Relaxed structures from a DFT study of these cases:
- (tert-butyl)(dimethylamino)dimethylsilane adsorbed on amorphous Si3N4 with 4.3 NH2 and 4.3 NH per nm²
- the reaction N-H* + SiMe2(tBu)(NMe2) → N-SiMe2(tBu)* + HNMe2 (SiMe2(tBu)(NMe2) = (tert-butyl)(dimethylamino)dimethylsilane) on amorphous Si3N4 with 4.3 NH2 and 4.3 NH per nm²

They can include metastable forms and reference structures, such as a clean host or a free molecule. Learned potentials proposed many of the starting structures, and made any amorphous part.

A slab (C6H42N46Si32), relaxed in r2SCAN+rVV10 with the first 39 atoms held:
126
Lattice="10.7284 0 0 0.5929 10.8538 0 0 0 30" pbc="T T F"
H 2.188 4.547 6
H 5.754 2.33 6.18
H 10.494 4.26 6.169
H 3.997 7.335 6.398
H 6.981 8.052 6.418
H 3.483 2.948 6.589
H 6.258 10.457 6.727
H 5.228 4.858 6.786
Si 1.007 4.578 6.898
H 1.956 8.568 7.009
H 10.335 1.802 7.178
N 3.734 6.919 7.282
Si 5.192 1.868 7.478
N 3.711 2.662 7.536
N 8.811 6.255 7.483
H 2.967 10.382 7.474
N 5.474 0.144 7.553
H 8.732 0.884 7.606
H 11.187 8.916 7.608
N 0.959 6.191 7.706
Si 7.428 7.49 7.714
N 8.138 0.096 7.828
Si 4.791 5.75 7.882
Si 2.231 7.385 7.867
N 10.335 8.554 8.019
N 1.193 3.546 8.276
Si 10.277 6.88 8.401
N 3.258 10.443 8.433
Si 10.619 2.415 8.501
N 6.178 6.616 8.522
Si 6.696 0.455 8.708
N 6.376 2.136 8.84
Si 2.89 3.427 8.774
Si 9.291 9.658 8.783
Si 8.696 4.95 8.914
N 7.897 8.588 8.904
N 9.094 3.269 8.985
N 3.942 4.813 9.137
N 2.371 7.853 9.543
Si 2.256 0.795 9.616
N 0.533 1.133 9.563
Si 3.484 9.261 9.628
Si 7.497 3.029 9.838
N 9.807 5.957 9.785
N 7.273 4.74 9.888
N 3.072 2.261 9.998
N 4.977 8.627 9.999
Si 6.639 8.915 10.037
Si 6.425 6.199 10.213
N 7.098 10.529 10.345
N 9.64 10.506 10.324
Si 3.917 5.101 10.823
N 3.419 10.558 10.807
Si 10.519 0.263 10.902
Si 1.961 7.071 11.103
N 7.047 7.584 11.082
N 2.292 5.349 11.269
N 5.015 6.284 11.253
Si 10.044 5.739 11.448
N 7.789 2.464 11.459
Si 8.415 10.328 11.518
Si 3.65 2.449 11.622
N 4.629 3.794 11.596
Si 4.699 7.946 11.612
N 0.956 9.679 11.623
N 10.536 4.11 11.83
N 11.107 7.057 11.761
N 3.034 7.994 12.147
N 4.74 1.27 12.237
N 10.479 1.353 12.272
Si 9.436 2.774 12.275
Si 4.375 10.709 12.257
Si 1.471 4.262 12.401
Si 10.626 8.571 12.434
N 8.942 8.854 12.402
Si 6.449 1.778 12.541
H 5.078 4.025 12.475
N 8.735 6.016 12.506
Si 7.903 7.488 12.542
N 2.223 2.692 12.586
N 5.271 9.283 12.576
Si 2.139 9.365 12.845
N 7.381 0.392 12.896
Si 1.268 1.395 13.229
H 8.583 5.317 13.224
N 2.946 10.827 13.318
H 5.739 9.133 13.46
H 7.874 10.695 13.735
N 6.193 2.856 13.845
N 9.009 3.2 13.909
H 6.177 6.81 13.877
N 0.855 8.809 13.886
N 1.616 4.977 13.959
N 6.943 7.473 13.98
H 1.296 5.927 14.079
H 6.902 3.482 14.192
H 8.572 2.444 14.425
H 5.356 2.805 14.401
H 9.85 3.453 14.42
H 0.963 8.149 14.642
N 0.788 1.805 14.843
H 1.383 4.403 14.758
H 10.715 1.276 15.166
H 4.411 8.031 15.174
H 5.134 5.602 15.345
H 8.893 9.563 15.33
H 1.539 1.652 15.507
H 9.666 6.647 15.481
Si 7.404 7.619 15.649
H 7.263 10.113 15.783
H 8.509 5.391 15.89
C 8.028 9.354 15.969
C 8.784 6.429 16.092
C 4.689 8.171 16.223
C 5.392 5.786 16.394
H 4.939 9.227 16.362
C 5.831 7.236 16.643
H 6.164 5.069 16.686
H 3.797 7.965 16.828
H 4.493 5.56 16.979
H 8.357 9.466 17.005
H 9.078 6.509 17.141
C 6.11 7.423 18.139
H 6.397 8.451 18.371
H 6.906 6.762 18.491
H 5.211 7.193 18.722
